Relaxed structures from a DFT study of these cases:
- tetrakis(dimethylamido)hafnium adsorbed on a full inhibitor layer of ethanethiol (bound by EtSH → C2H5S* + ½ H2; 6.1 per nm²) on bare Cu(111)
- the reaction [C2H5S]* + Hf(NMe2)4 → NMe2* + [C2H5S]Hf(NMe2)3 (Hf(NMe2)4 = tetrakis(dimethylamido)hafnium) at a full inhibitor layer of ethanethiol (bound by EtSH → C2H5S* + ½ H2; 6.1 per nm²) on bare Cu(111)
- tetrakis(dimethylamido)hafnium adsorbed on a full inhibitor layer of ethanethiol (bound by EtSH → C2H5S* + ½ H2; 6.1 per nm²), less one molecule per cell, on bare Cu(111)
- the reaction Hf(NMe2)4 → C8H23HfN4* + H* (by C-H scission; Hf(NMe2)4 = tetrakis(dimethylamido)hafnium) at a full inhibitor layer of ethanethiol (bound by EtSH → C2H5S* + ½ H2; 6.1 per nm²), less one molecule per cell, on bare Cu(111)
- the reaction [C2H5S]* + Hf(NMe2)4 → NMe2* + [C2H5S]Hf(NMe2)3 (Hf(NMe2)4 = tetrakis(dimethylamido)hafnium) at a full inhibitor layer of ethanethiol (bound by EtSH → C2H5S* + ½ H2; 6.1 per nm²), less one molecule per cell, on bare Cu(111)
- the reaction Hf(NMe2)4 → Hf(NMe2)3* + NMe2* (Hf(NMe2)4 = tetrakis(dimethylamido)hafnium) at a full inhibitor layer of ethanethiol (bound by EtSH → C2H5S* + ½ H2; 6.1 per nm²), less one molecule per cell, on bare Cu(111)

They can include metastable forms and reference structures, such as a clean host or a free molecule. Learned potentials proposed many of the starting structures, and made any amorphous part.

A slab (C26Cu108H69HfN4S9), relaxed in r2SCAN+rVV10 with the first 54 atoms held:
217
Lattice="13.0813 0 0 -6.5407 11.3288 0 0 0 32.5" pbc="T T F"
Cu 2.907 0 6
Cu 7.267 0 6
Cu 11.628 0 6
Cu 0.727 1.259 6
Cu 5.087 1.259 6
Cu 9.448 1.259 6
Cu -1.454 2.518 6
Cu 2.907 2.518 6
Cu 7.267 2.518 6
Cu 0.727 3.776 6
Cu 5.087 3.776 6
Cu 9.448 3.776 6
Cu -1.454 5.035 6
Cu 2.907 5.035 6
Cu 7.267 5.035 6
Cu -3.634 6.294 6
Cu 0.727 6.294 6
Cu 5.087 6.294 6
Cu -1.454 7.553 6
Cu 2.907 7.553 6
Cu 7.267 7.553 6
Cu -3.634 8.811 6
Cu 0.727 8.811 6
Cu 5.087 8.811 6
Cu -5.814 10.07 6
Cu -1.453 10.07 6
Cu 2.907 10.07 6
Cu 1.454 0 8.056
Cu 5.814 0 8.056
Cu 10.174 0 8.056
Cu -0.727 1.259 8.056
Cu 3.634 1.259 8.056
Cu 7.994 1.259 8.056
Cu 1.454 2.518 8.056
Cu 5.814 2.518 8.056
Cu 10.174 2.518 8.056
Cu -0.727 3.776 8.056
Cu 3.634 3.776 8.056
Cu 7.994 3.776 8.056
Cu -2.907 5.035 8.056
Cu 1.454 5.035 8.056
Cu 5.814 5.035 8.056
Cu -0.727 6.294 8.056
Cu 3.634 6.294 8.056
Cu 7.994 6.294 8.056
Cu -2.907 7.553 8.056
Cu 1.454 7.553 8.056
Cu 5.814 7.553 8.056
Cu -5.087 8.811 8.056
Cu -0.727 8.811 8.056
Cu 3.634 8.811 8.056
Cu -2.907 10.07 8.056
Cu 1.454 10.07 8.056
Cu 5.814 10.07 8.056
Cu 2.17 1.25 10.133
Cu 6.518 1.24 10.131
Cu 10.898 1.258 10.121
Cu -0.001 2.518 10.093
Cu 4.355 2.512 10.095
Cu 8.71 2.519 10.081
Cu 6.537 3.743 10.097
Cu -2.172 3.768 10.118
Cu 2.183 3.758 10.092
Cu -0.001 5.035 10.116
Cu 4.352 5.026 10.132
Cu 8.698 5.015 10.128
Cu -2.191 6.295 10.077
Cu 2.179 6.296 10.089
Cu 6.536 6.289 10.094
Cu 0.008 7.547 10.118
Cu 4.363 7.537 10.096
Cu 8.717 7.52 10.095
Cu -2.204 8.794 10.13
Cu 2.177 8.813 10.119
Cu 6.532 8.801 10.133
Cu -4.366 10.065 10.093
Cu -0.012 10.072 10.08
Cu 4.359 10.071 10.095
Cu -2.184 11.297 10.097
Cu 2.188 11.323 10.121
Cu 6.543 11.31 10.098
Cu 5.068 1.22 12.145
Cu 0.733 1.267 12.144
Cu 9.464 1.295 12.148
Cu 5.09 3.73 12.144
Cu 0.741 3.756 12.128
Cu 9.467 3.769 12.141
Cu 2.914 5.046 12.134
Cu 7.25 4.995 12.141
Cu -1.432 5.068 12.138
Cu -1.436 7.549 12.136
Cu 2.917 7.534 12.126
Cu 7.274 7.501 12.143
Cu -3.659 8.772 12.143
Cu 0.744 8.849 12.145
Cu 5.102 8.821 12.143
Cu -3.63 11.278 12.137
Cu 0.743 11.322 12.143
Cu 5.101 11.307 12.136
Cu 7.221 2.457 12.163
Cu -1.428 2.603 12.171
Cu 2.909 2.569 12.155
Cu 9.402 6.233 12.155
Cu 5.089 6.346 12.155
Cu 0.751 6.381 12.169
Cu -1.5 10.009 12.165
Cu -5.805 10.117 12.162
Cu 2.928 10.157 12.172
S 12.315 1.299 13.924
S 3.594 1.353 13.932
S 1.42 5.077 13.917
S 5.79 5.136 13.938
S -2.286 6.233 13.938
S 3.626 8.854 13.912
S 8.607 2.471 13.959
S 7.925 8.892 13.952
S -0.114 10.017 13.964
H 8.332 0.332 15.026
H 5.312 2.628 15.036
H 10.545 4.097 15.014
H -0.395 7.853 14.981
H -3.427 10.175 15.031
H 0.997 2.378 15.141
H 3.191 6.197 15.086
H 7.513 6.389 15.052
H -3.101 8.43 15.115
H 9.976 0.974 15.242
H 7.762 4.635 15.21
H 1.253 8.478 15.207
H 5.283 10.011 15.199
H 1.069 0.62 15.317
H 5.531 0.878 15.267
C 8.912 1.218 15.291
C 0.404 1.484 15.347
C 4.805 1.694 15.294
H 3.31 4.442 15.259
H -0.918 4.786 15.276
C -1.989 5.002 15.289
C 2.624 5.29 15.305
C 7.026 5.439 15.287
C 0.191 8.73 15.266
C -3.866 9.199 15.25
H 5.444 8.258 15.364
C 4.732 9.084 15.378
C 4.078 1.773 16.621
C 8.515 1.781 16.642
H 3.323 2.562 16.618
C 1.888 5.375 16.624
C 6.341 5.456 16.639
C -2.448 5.572 16.615
H 9.571 5.829 16.585
H 1.201 6.225 16.632
C -4.485 9.138 16.632
C -0.201 9.268 16.626
H -1.249 9.579 16.641
H 3.196 9.949 16.632
C -0.359 1.585 16.652
H 7.451 2.032 16.667
H -1.029 2.448 16.65
H 5.594 6.251 16.7
C 3.919 9.13 16.655
H 12.121 0.691 16.833
H 3.576 0.829 16.849
H 1.305 4.47 16.816
H 5.84 4.506 16.84
H 3.367 8.199 16.809
H 8.126 8.167 16.812
H -5.246 9.911 16.766
H 9.081 2.686 16.88
H -1.888 6.474 16.877
H 0.41 10.131 16.901
H 8.709 1.044 17.427
H 4.785 1.982 17.43
H -2.297 4.84 17.415
H 2.597 5.502 17.449
H 7.08 5.622 17.431
H -0.072 8.5 17.398
H -3.712 9.284 17.394
H 0.343 1.698 17.486
H 4.581 9.279 17.514
H -1.109 11.274 18.543
H -0.051 5.638 18.578
H -3.255 7.282 18.857
H -3.56 11.099 18.915
H 1.509 7.672 18.953
H 8.157 7.315 19.432
H 9.087 5.799 19.469
C -0.334 5.767 19.631
C -3.93 6.887 19.631
C -0.989 10.974 19.594
H -1.359 5.406 19.745
H -0.018 10.475 19.676
C -3.347 10.759 19.939
C 1.129 7.632 19.986
N -2.059 10.104 20.033
N -0.232 7.146 20.059
H 5.599 0.567 20.195
H 0.321 5.111 20.225
H -4.149 10.078 20.238
H 1.207 8.641 20.403
H 3.142 0.319 20.588
H 1.816 6.99 20.56
Hf -1.722 8.278 20.887
N -3.446 7.219 20.956
H 7.764 7.098 21.926
H 8.717 5.608 21.97
C 8.789 6.705 22.005
N -1.143 8.674 22.794
H -1.978 10.594 22.921
H -0.16 6.827 23.001
H -3.895 6.988 22.98
C -1.389 9.899 23.524
C -0.353 7.74 23.571
H -0.45 10.404 23.799
H 0.62 8.169 23.856
H -0.865 7.453 24.501
H -1.939 9.71 24.458

A slab (C26Cu108H69HfN4S9), relaxed in r2SCAN+rVV10 with the first 54 atoms held:
217
Lattice="13.0813 0 0 -6.5407 11.3288 0 0 0 32.5" pbc="T T F"
Cu 2.907 0 6
Cu 7.267 0 6
Cu 11.628 0 6
Cu 0.727 1.259 6
Cu 5.087 1.259 6
Cu 9.448 1.259 6
Cu -1.454 2.518 6
Cu 2.907 2.518 6
Cu 7.267 2.518 6
Cu 0.727 3.776 6
Cu 5.087 3.776 6
Cu 9.448 3.776 6
Cu -1.454 5.035 6
Cu 2.907 5.035 6
Cu 7.267 5.035 6
Cu -3.634 6.294 6
Cu 0.727 6.294 6
Cu 5.087 6.294 6
Cu -1.454 7.553 6
Cu 2.907 7.553 6
Cu 7.267 7.553 6
Cu -3.634 8.811 6
Cu 0.727 8.811 6
Cu 5.087 8.811 6
Cu -5.814 10.07 6
Cu -1.453 10.07 6
Cu 2.907 10.07 6
Cu 1.454 0 8.056
Cu 5.814 0 8.056
Cu 10.174 0 8.056
Cu -0.727 1.259 8.056
Cu 3.634 1.259 8.056
Cu 7.994 1.259 8.056
Cu 1.454 2.518 8.056
Cu 5.814 2.518 8.056
Cu 10.174 2.518 8.056
Cu -0.727 3.776 8.056
Cu 3.634 3.776 8.056
Cu 7.994 3.776 8.056
Cu -2.907 5.035 8.056
Cu 1.454 5.035 8.056
Cu 5.814 5.035 8.056
Cu -0.727 6.294 8.056
Cu 3.634 6.294 8.056
Cu 7.994 6.294 8.056
Cu -2.907 7.553 8.056
Cu 1.454 7.553 8.056
Cu 5.814 7.553 8.056
Cu -5.087 8.811 8.056
Cu -0.727 8.811 8.056
Cu 3.634 8.811 8.056
Cu -2.907 10.07 8.056
Cu 1.454 10.07 8.056
Cu 5.814 10.07 8.056
Cu 6.519 1.238 10.132
Cu 2.172 1.252 10.13
Cu 10.897 1.264 10.117
Cu -0.004 2.514 10.084
Cu 4.356 2.514 10.095
Cu 8.709 2.52 10.075
Cu 6.535 3.744 10.093
Cu -2.172 3.774 10.12
Cu 2.184 3.765 10.102
Cu -0.005 5.045 10.111
Cu 4.351 5.027 10.135
Cu 8.696 5.018 10.127
Cu -2.191 6.297 10.076
Cu 2.179 6.292 10.101
Cu 6.533 6.289 10.091
Cu 0.013 7.545 10.129
Cu 4.363 7.535 10.102
Cu 8.718 7.523 10.091
Cu -2.199 8.791 10.127
Cu 2.181 8.815 10.118
Cu 6.535 8.804 10.122
Cu -4.364 10.064 10.09
Cu -0.008 10.071 10.077
Cu 4.359 10.072 10.087
Cu -2.183 11.296 10.089
Cu 2.184 11.326 10.122
Cu 6.543 11.317 10.097
Cu 5.058 1.217 12.138
Cu 0.744 1.286 12.145
Cu 9.462 1.301 12.142
Cu 5.099 3.724 12.144
Cu 0.719 3.783 12.094
Cu 9.463 3.777 12.134
Cu 7.239 4.994 12.142
Cu -1.444 5.082 12.145
Cu -1.424 7.546 12.142
Cu 2.913 7.55 12.129
Cu 7.274 7.499 12.122
Cu -3.647 8.77 12.141
Cu 5.117 8.826 12.128
Cu 0.742 8.851 12.144
Cu -1.492 10.001 12.15
Cu -5.813 10.136 12.148
Cu -3.624 11.27 12.128
Cu 5.091 11.324 12.118
Cu 7.219 2.454 12.156
Cu -1.437 2.613 12.181
Cu 2.905 2.585 12.16
Cu 2.937 5.054 12.161
Cu 9.4 6.23 12.156
Cu 5.097 6.346 12.169
Cu 0.748 6.361 12.206
Cu 2.925 10.163 12.17
Cu 0.742 11.318 12.159
S -0.701 1.348 13.92
S 3.539 1.324 13.915
S 8.617 2.504 13.942
S -5.123 8.908 13.908
S 3.707 8.935 13.907
S 5.739 5.116 13.96
S 1.563 5.155 13.963
S -2.307 6.35 13.954
S -0.145 10.121 13.971
H 5.609 2.19 14.838
H 7.542 6.395 14.919
H -0.057 7.881 14.872
H 8.339 0.389 15.043
H 10.566 4.184 14.976
H -0.868 4.829 15.145
H 5.309 10.226 15.133
H 9.995 1.014 15.226
H 0.896 2.64 15.161
H 7.76 4.651 15.172
C -1.93 5.069 15.235
C 7.044 5.474 15.229
H 2.555 6.943 15.216
C 0.353 8.836 15.208
H 1.442 8.789 15.166
H -3.596 10.285 15.15
C 8.935 1.272 15.287
C 4.755 1.667 15.274
H -3.189 8.558 15.283
C -4.002 9.287 15.335
C 0.347 1.727 15.4
H 3.451 5.443 15.416
C 2.45 5.877 15.419
H 5.518 8.492 15.409
C 4.784 9.298 15.369
H 1.066 0.909 15.483
H 5.087 0.685 15.618
H 3.806 3.462 15.981
C 4.083 2.478 16.36
H -1.275 2.641 16.497
C -0.514 1.872 16.638
C 8.559 1.866 16.63
C -2.284 5.613 16.605
C 6.423 5.594 16.605
C -4.77 9.2 16.638
H -1.237 9.232 16.622
C -0.146 9.216 16.587
C 3.968 9.402 16.64
H -5.634 9.869 16.638
H 3.207 10.181 16.56
H 3.181 1.983 16.723
H 7.501 2.135 16.655
C 1.699 5.6 16.703
H -3.35 5.845 16.671
H 0.706 6.054 16.688
H 5.715 6.425 16.654
H 9.142 2.766 16.842
H -1.728 6.528 16.821
H 7.947 8.185 16.815
H 12.06 0.935 16.885
H 1.576 4.527 16.87
H 5.893 4.682 16.884
H 3.468 8.46 16.876
H 0.216 10.204 16.884
H 4.761 2.611 17.21
H 0.209 8.491 17.326
H 8.747 1.143 17.431
H -2.042 4.879 17.382
H 7.204 5.772 17.352
H 0.105 2.157 17.495
H -4.132 9.488 17.48
H 4.624 9.653 17.481
H 2.25 6.012 17.555
H -2.32 11.014 17.806
H 1.905 0.517 17.985
H 6.121 8.032 18.704
H -3.238 7.843 18.784
C -2.226 11.093 18.901
C 2.091 0.63 19.065
H 4.792 0.734 19.108
H 2.455 1.656 19.229
H -1.586 7.415 19.233
H -1.547 10.305 19.236
H 7.486 7.149 19.404
H 1.124 0.536 19.571
H -2.92 6.294 19.575
C -2.635 7.358 19.563
C 6.624 7.774 19.649
N -3.509 10.974 19.556
H 5.372 10.161 19.848
H 5.922 7.155 20.229
N 7.034 8.951 20.38
C 5.9 9.777 20.736
N -2.833 7.996 20.848
Hf -4.146 9.541 20.858
H 5.163 9.222 21.336
H 6.22 10.64 21.33
H -0.951 7.47 21.651
C -2.024 7.399 21.885
H -2.255 6.332 22.017
H 3.344 0.867 22.351
N -4.22 10.404 22.691
H -2.193 7.903 22.838
C 2.811 0.354 23.153
H 7.743 8.745 23.34
H 1.992 1.007 23.492
C -4.949 9.694 23.724
H 3.502 0.24 24.001
H -5.809 10.277 24.089
H -4.316 9.466 24.593

A slab (C26Cu108H69HfN4S9), relaxed in r2SCAN+rVV10 with the first 54 atoms held:
217
Lattice="13.0813 0 0 -6.5407 11.3288 0 0 0 32.5" pbc="T T F"
Cu 2.907 0 6
Cu 7.267 0 6
Cu 11.628 0 6
Cu 0.727 1.259 6
Cu 5.087 1.259 6
Cu 9.448 1.259 6
Cu -1.454 2.518 6
Cu 2.907 2.518 6
Cu 7.267 2.518 6
Cu 0.727 3.776 6
Cu 5.087 3.776 6
Cu 9.448 3.776 6
Cu -1.454 5.035 6
Cu 2.907 5.035 6
Cu 7.267 5.035 6
Cu -3.634 6.294 6
Cu 0.727 6.294 6
Cu 5.087 6.294 6
Cu -1.454 7.553 6
Cu 2.907 7.553 6
Cu 7.267 7.553 6
Cu -3.634 8.811 6
Cu 0.727 8.811 6
Cu 5.087 8.811 6
Cu -5.814 10.07 6
Cu -1.453 10.07 6
Cu 2.907 10.07 6
Cu 1.454 0 8.056
Cu 5.814 0 8.056
Cu 10.174 0 8.056
Cu -0.727 1.259 8.056
Cu 3.634 1.259 8.056
Cu 7.994 1.259 8.056
Cu 1.454 2.518 8.056
Cu 5.814 2.518 8.056
Cu 10.174 2.518 8.056
Cu -0.727 3.776 8.056
Cu 3.634 3.776 8.056
Cu 7.994 3.776 8.056
Cu -2.907 5.035 8.056
Cu 1.454 5.035 8.056
Cu 5.814 5.035 8.056
Cu -0.727 6.294 8.056
Cu 3.634 6.294 8.056
Cu 7.994 6.294 8.056
Cu -2.907 7.553 8.056
Cu 1.454 7.553 8.056
Cu 5.814 7.553 8.056
Cu -5.087 8.811 8.056
Cu -0.727 8.811 8.056
Cu 3.634 8.811 8.056
Cu -2.907 10.07 8.056
Cu 1.454 10.07 8.056
Cu 5.814 10.07 8.056
Cu 6.506 3.782 10.044
Cu 2.174 1.248 10.134
Cu 6.508 1.228 10.077
Cu 10.889 1.242 10.149
Cu 0.008 2.526 10.097
Cu 4.372 2.526 10.111
Cu 8.725 2.517 10.103
Cu 2.192 3.753 10.101
Cu 10.888 3.758 10.102
Cu -0.006 5.027 10.072
Cu 4.35 5.005 10.107
Cu 8.696 5.031 10.116
Cu -2.199 6.298 10.089
Cu 2.18 6.267 10.119
Cu 6.535 6.299 10.085
Cu 0.015 7.539 10.102
Cu 4.364 7.522 10.109
Cu 8.721 7.52 10.099
Cu -2.201 8.821 10.11
Cu 2.178 8.803 10.132
Cu 6.525 8.806 10.128
Cu -4.365 10.072 10.1
Cu 0.002 10.07 10.131
Cu 4.365 10.066 10.123
Cu -2.181 11.299 10.116
Cu 2.187 11.311 10.134
Cu 6.539 11.319 10.111
Cu 7.158 2.548 11.956
Cu 5.076 1.242 12.115
Cu -1.427 2.603 12.14
Cu 2.912 2.551 12.122
Cu 3.003 4.97 12.15
Cu 7.226 5.01 12.09
Cu -1.444 5.052 12.068
Cu 5.096 6.224 12.13
Cu -1.478 7.547 12.095
Cu 2.904 7.455 12.123
Cu 7.281 7.464 12.129
Cu -3.661 8.768 12.145
Cu -5.806 10.106 12.145
Cu 7.26 0.03 12.172
Cu 0.72 1.296 12.157
Cu 9.487 1.288 12.203
Cu 0.755 3.83 12.152
Cu 9.455 3.789 12.178
Cu -3.586 6.271 12.217
Cu 0.649 6.317 12.161
Cu 0.755 8.796 12.172
Cu 5.1 8.759 12.169
Cu -1.491 10.012 12.215
Cu 2.917 10.101 12.182
Cu -3.641 11.258 12.166
Cu 5.101 11.286 12.187
S 5.718 4.729 13.837
S 3.638 1.285 13.873
S 1.661 5.242 13.939
S 3.646 8.831 13.932
S 7.729 8.763 13.929
S 12.335 1.199 13.979
S 8.018 1.329 13.98
Cu 7.715 3.546 14.1
S -0.277 9.457 14.063
S 9.354 5.082 14.23
H -1.397 5.162 14.792
H -1.472 7.488 14.835
H 5.936 6.89 14.899
H 0.38 3.503 15.037
H 11.029 3.532 14.995
H -3.461 7.792 15.022
H 1.372 1.24 15.117
H 0.276 7.355 15.059
H -3.386 9.568 15.072
H 5.357 0.329 15.226
C -2.239 4.589 15.194
C -0.582 8.02 15.178
C -4.031 8.699 15.224
H 2.194 10.8 15.232
H -5.911 10.974 15.17
C 0.444 0.71 15.32
H 2.124 3.321 15.271
C 1.297 4.034 15.294
C 5.865 5.87 15.278
H 4.602 10.523 15.314
C 4.701 1.188 15.386
H 5.299 2.102 15.39
H 5.519 9.02 15.434
C 4.514 9.444 15.451
C 8.38 0.449 15.556
H 3.762 6.055 15.666
H 6.8 5.635 15.787
H 10.308 1.359 15.851
H 7.422 0.313 16.063
C 4.654 5.673 16.166
C 9.379 1.202 16.401
H 4.491 4.614 16.378
H 3.224 0.147 16.579
C 3.861 1.033 16.639
C 1.187 4.745 16.629
H 0.393 5.493 16.613
C -0.718 8.505 16.609
C -4.651 8.656 16.608
C -0.087 1.015 16.706
H 8.987 2.177 16.697
H 7.064 3.435 16.706
C -2.462 4.86 16.666
H 7.786 7.78 16.715
C 3.76 9.077 16.711
H -1.547 9.21 16.713
H 2.77 9.532 16.736
H 3.218 1.9 16.805
H -0.411 2.055 16.796
H -2.674 5.918 16.847
H 3.631 8.001 16.8
H -5.252 9.545 16.812
H 2.116 5.25 16.891
H 0.196 9.011 16.93
H 12.149 0.379 16.972
H 9.779 4.277 17.05
H 4.785 6.194 17.119
H -1.576 4.585 17.243
H 9.597 0.635 17.312
H -0.895 7.663 17.286
H 0.705 0.848 17.445
H 0.958 4.022 17.42
H -3.868 8.594 17.37
H 4.511 0.923 17.513
H 4.317 9.427 17.587
H 6.699 2.019 17.699
C 6.716 3.112 17.706
H 5.68 3.467 17.813
H 8.029 5.442 17.809
H 10.717 2.294 18.586
N 7.568 3.604 18.763
C 7.648 5.051 18.763
H 6.663 5.514 18.934
H -0.083 10.935 18.94
H 2.287 10.135 18.986
H -1.204 3.456 19.241
C 11.27 2.572 19.491
H 8.323 5.403 19.552
H 11.968 1.749 19.714
C 6.689 0.111 19.891
C 2.44 10.728 19.9
H 3.479 11.067 19.91
N 8.078 0.523 19.957
H 6.02 0.977 19.971
Hf 8.377 2.506 20.286
N 10.365 2.834 20.592
H -0.117 10.749 20.705
H 2.299 10.045 20.752
H 6.433 4.779 21.361
H -1.443 4.188 21.598
C 11.067 3.264 21.779
N 7.416 3.04 21.994
H -1.296 2.505 22.124
C 6.523 4.147 22.246
H 5.512 3.801 22.513
H 10.363 3.459 22.59
H 8.198 1.321 22.923
C 7.531 2.162 23.141
H 6.877 4.776 23.077
H 6.557 1.743 23.437
H 7.941 2.689 24.016

A slab (C26Cu108H69HfN4S9), relaxed in r2SCAN+rVV10 with the first 54 atoms held:
217
Lattice="13.0813 0 0 -6.5407 11.3288 0 0 0 32.5" pbc="T T F"
Cu 2.907 0 6
Cu 7.267 0 6
Cu 11.628 0 6
Cu 0.727 1.259 6
Cu 5.087 1.259 6
Cu 9.448 1.259 6
Cu -1.454 2.518 6
Cu 2.907 2.518 6
Cu 7.267 2.518 6
Cu 0.727 3.776 6
Cu 5.087 3.776 6
Cu 9.448 3.776 6
Cu -1.454 5.035 6
Cu 2.907 5.035 6
Cu 7.267 5.035 6
Cu -3.634 6.294 6
Cu 0.727 6.294 6
Cu 5.087 6.294 6
Cu -1.454 7.553 6
Cu 2.907 7.553 6
Cu 7.267 7.553 6
Cu -3.634 8.811 6
Cu 0.727 8.811 6
Cu 5.087 8.811 6
Cu -5.814 10.07 6
Cu -1.453 10.07 6
Cu 2.907 10.07 6
Cu 1.454 0 8.056
Cu 5.814 0 8.056
Cu 10.174 0 8.056
Cu -0.727 1.259 8.056
Cu 3.634 1.259 8.056
Cu 7.994 1.259 8.056
Cu 1.454 2.518 8.056
Cu 5.814 2.518 8.056
Cu 10.174 2.518 8.056
Cu -0.727 3.776 8.056
Cu 3.634 3.776 8.056
Cu 7.994 3.776 8.056
Cu -2.907 5.035 8.056
Cu 1.454 5.035 8.056
Cu 5.814 5.035 8.056
Cu -0.727 6.294 8.056
Cu 3.634 6.294 8.056
Cu 7.994 6.294 8.056
Cu -2.907 7.553 8.056
Cu 1.454 7.553 8.056
Cu 5.814 7.553 8.056
Cu -5.087 8.811 8.056
Cu -0.727 8.811 8.056
Cu 3.634 8.811 8.056
Cu -2.907 10.07 8.056
Cu 1.454 10.07 8.056
Cu 5.814 10.07 8.056
Cu -0.031 2.511 10.049
Cu 2.173 1.241 10.1
Cu 6.567 1.25 10.113
Cu 10.879 1.277 10.117
Cu 4.349 2.505 10.101
Cu 8.745 2.545 10.127
Cu 6.545 3.748 10.088
Cu 2.186 3.752 10.086
Cu 4.346 5.022 10.139
Cu 8.701 5.018 10.11
Cu -0.026 5.061 10.081
Cu -2.188 6.274 10.055
Cu 2.173 6.28 10.13
Cu 6.532 6.285 10.097
Cu 4.351 7.529 10.116
Cu 8.7 7.542 10.069
Cu -2.197 8.763 10.136
Cu 2.164 8.797 10.136
Cu 6.516 8.803 10.131
Cu -4.362 10.073 10.108
Cu -0.008 10.067 10.093
Cu 4.338 10.053 10.069
Cu -2.195 11.283 10.111
Cu 2.181 11.322 10.123
Cu 6.544 11.307 10.099
Cu -2.163 3.778 10.156
Cu -0.001 7.535 10.153
Cu 0.67 3.781 11.953
Cu 5.129 1.206 12.063
Cu 0.687 1.287 12.09
Cu 5.111 3.668 12.133
Cu 7.252 5.023 12.136
Cu 9.392 6.328 12.073
Cu 7.252 7.523 12.128
Cu -3.669 8.802 12.131
Cu -1.526 9.971 12.149
Cu 5.08 11.311 12.053
Cu 2.921 0.009 12.208
Cu 9.466 1.241 12.185
Cu 2.937 2.471 12.167
Cu 7.318 2.505 12.178
Cu 11.63 2.476 12.2
Cu 9.514 3.878 12.227
Cu 2.909 4.971 12.176
Cu 0.735 6.293 12.205
Cu 5.08 6.326 12.16
Cu -1.48 7.417 12.174
Cu 2.895 7.504 12.183
Cu 0.682 8.792 12.182
Cu 5.084 8.825 12.159
Cu -5.829 10.144 12.179
Cu 2.92 10.114 12.156
Cu 0.757 11.32 12.171
S -2.065 5.441 13.347
S 5.765 5.068 13.919
S 7.969 8.845 13.941
S -0.097 10.139 13.938
S 8.741 2.414 14.012
S 3.619 8.782 13.957
Cu 1.316 2.893 14.098
S 1.672 5.116 14.095
S 2.756 1.203 14.22
H 5.688 11.263 14.349
S -0.806 2.365 14.38
H 4.682 2.538 14.734
H 4.989 0.804 14.933
H -3.345 10.065 15.018
C 12.31 0.69 15.139
C 4.285 1.61 15.149
H 7.802 4.742 15.15
C -2.604 5.583 15.099
H -3.474 6.239 15.133
H 7.324 6.447 15.105
H -3.043 8.324 15.079
H 7.174 1.043 15.201
H 6.672 2.736 15.176
H 5.29 7.582 15.186
C -3.799 9.096 15.231
C 6.966 5.43 15.283
H 3.337 6.366 15.254
H 0.669 8.253 15.252
H 5.532 9.318 15.316
C 7.515 2.069 15.355
H 10.161 4.571 15.368
C 4.784 8.528 15.381
H 3.556 4.632 15.476
C 2.822 5.438 15.498
C 0.595 9.324 15.451
H 1.609 9.714 15.543
H 0.217 0.573 15.589
H 10.243 0.386 15.656
H -1.103 7.034 15.655
H -0.66 5.36 15.996
C -1.488 6.07 15.995
C 11.198 0.558 16.156
H -1.274 9.274 16.544
C 4.015 1.734 16.633
C 6.312 5.281 16.642
C -4.409 9.05 16.617
C 8.103 2.276 16.738
C 4.065 8.535 16.716
C -0.254 9.643 16.664
H -5.151 9.844 16.738
H 11.114 1.467 16.753
H 3.333 2.561 16.845
H 8.55 3.268 16.841
H 5.912 4.274 16.783
C 2.076 5.5 16.812
H 5.489 5.987 16.772
H 1.395 6.352 16.836
H 3.36 7.711 16.808
H 8.179 8.093 16.807
H -0.303 10.72 16.837
H 4.859 11.058 16.837
H 3.512 9.461 16.869
H 3.574 0.818 17.036
H 8.87 1.538 16.964
H 1.491 4.593 16.983
H -1.853 6.188 17.021
H 0.433 2.461 17.113
H 4.953 1.921 17.168
H 7.045 5.464 17.434
H -3.635 9.19 17.378
H 7.315 2.186 17.493
H 4.799 8.446 17.525
H 2.781 5.603 17.644
H 0.174 9.173 17.555
H -1.565 3.708 17.894
C 0.577 2.143 18.159
H 0.063 1.176 18.274
H 1.645 1.974 18.308
H -0.047 6.138 18.618
C -1.333 3.381 18.92
H 11.141 2.484 19.12
N 0.083 3.133 19.091
H 4.74 4.519 19.057
H 0.777 7.607 19.159
H 4.047 2.119 19.479
C 0.108 6.793 19.478
H -1.674 4.171 19.599
H -0.862 7.252 19.731
H 3.869 5.797 19.925
C 4.233 4.77 20.002
N 3.141 3.868 20.276
C 3.584 2.492 20.405
H 2.738 1.829 20.636
Hf 1.144 4.077 20.556
N 0.658 6.054 20.592
H 4.997 4.739 20.794
H 4.315 2.372 21.217
H 1.453 7.741 21.596
C 0.786 6.884 21.773
H -1.301 2.979 21.9
H -0.187 7.29 22.09
N 0.714 3.312 22.398
H 1.192 6.308 22.608
C -0.613 2.847 22.74
H -0.621 1.779 23.005
H 2.642 3.481 23.212
C 1.642 3.14 23.493
H -1.029 3.398 23.598
H 1.72 2.086 23.801
H 1.332 3.711 24.382
